Relaxed structures: Sn3O4

Films of Sn3O4 with (100) faces were cut to different thicknesses. Each has the bulk's composition, and bare surfaces. The in-plane lattice was held at the bulk's, and all atoms relaxed.

Sn3O4 (Pbam), relaxed in PBEsol:
{"group": "Pbam", "cell": {"a": 7.283, "b": 9.422, "c": 3.25}, "sites": [["O", "4g", 0.1634, 0.1792, 0], ["O", "4h", 0.1344, 0.9007, 0.5], ["Sn", "2a", 0, 0, 0], ["Sn", "4h", 0.0739, 0.3149, 0.5]]}

The (100) surface of Sn3O4 (Pbam), 7.3 Å film, relaxed in PBEsol:
14
Lattice="9.4221 0 0 0 3.2502 0 0 0 19.0249" pbc="T T F"
O 2.936 0 6.816
O 5.612 1.625 6.9
Sn 1.86 1.625 7.702
Sn 4.724 0 7.801
Sn 7.598 1.625 7.958
O 6.488 0 8.934
O 3.759 1.625 8.879
O 1.777 0 10.091
O 8.47 1.625 10.146
Sn 2.887 1.625 11.067
Sn 0.013 0 11.224
Sn 6.571 1.625 11.323
O 0.901 1.625 12.125
O 7.647 0 12.209

The (100) surface of Sn3O4 (Pbam), 10.9 Å film, relaxed in PBEsol:
21
Lattice="9.4221 0 0 0 3.2502 0 0 0 22.6682" pbc="T T F"
O 3.017 0 6.697
O 5.692 1.625 6.913
Sn 1.909 1.625 7.529
Sn 4.774 0 7.76
Sn 7.616 1.625 8.154
O 3.72 1.625 8.789
O 6.451 0 8.999
O 1.718 0 10.177
O 8.498 1.625 10.349
Sn 2.957 1.625 10.982
Sn 0 0 11.334
Sn 6.466 1.625 11.687
O 0.924 1.625 12.319
O 7.704 0 12.492
O 2.971 0 13.669
O 5.702 1.625 13.879
Sn 1.807 1.625 14.514
Sn 4.648 0 14.908
Sn 7.513 1.625 15.139
O 3.73 1.625 15.755
O 6.405 0 15.971

The (100) surface of Sn3O4 (Pbam), 14.6 Å film, relaxed in PBEsol:
28
Lattice="9.4221 0 0 0 3.2502 0 0 0 26.3115" pbc="T T F"
O 3.001 0 6.694
O 5.673 1.625 6.923
Sn 1.887 1.625 7.516
Sn 4.757 0 7.763
Sn 7.59 1.625 8.199
O 3.69 1.625 8.789
O 6.414 0 9.022
O 1.704 0 10.183
O 8.491 1.625 10.372
Sn 2.952 1.625 10.961
Sn 9.409 0 11.344
Sn 6.457 1.625 11.8
O 0.933 1.625 12.332
O 7.71 0 12.517
O 2.999 0 13.794
O 5.644 1.625 13.98
Sn 1.746 1.625 14.511
Sn 4.698 0 14.967
Sn 7.663 1.625 15.351
O 3.78 1.625 15.94
O 6.415 0 16.129
O 1.703 0 17.29
O 8.401 1.625 17.522
Sn 2.879 1.625 18.113
Sn 0.046 0 18.549
Sn 6.598 1.625 18.796
O 0.962 1.625 19.389
O 7.712 0 19.617

The (100) surface of Sn3O4 (Pbam), 18.2 Å film, relaxed in PBEsol:
35
Lattice="9.4221 0 0 0 3.2502 0 0 0 29.9548" pbc="T T F"
O 3.027 0 6.676
O 5.697 1.625 6.92
Sn 1.909 1.625 7.49
Sn 4.779 0 7.753
Sn 7.609 1.625 8.214
O 3.703 1.625 8.775
O 6.425 0 9.025
O 1.721 0 10.182
O 8.513 1.625 10.382
Sn 2.977 1.625 10.943
Sn 0.007 0 11.349
Sn 6.48 1.625 11.846
O 0.96 1.625 12.336
O 7.744 0 12.541
O 3.01 0 13.803
O 5.648 1.625 13.999
Sn 1.746 1.625 14.491
Sn 4.711 0 14.977
Sn 7.676 1.625 15.464
O 3.774 1.625 15.956
O 6.412 0 16.152
O 1.678 0 17.414
O 8.462 1.625 17.619
Sn 2.942 1.625 18.109
Sn 9.416 0 18.606
Sn 6.445 1.625 19.012
O 0.909 1.625 19.573
O 7.701 0 19.772
O 2.997 0 20.929
O 5.72 1.625 21.18
Sn 1.813 1.625 21.74
Sn 4.643 0 22.201
Sn 7.513 1.625 22.465
O 3.725 1.625 23.035
O 6.395 0 23.278
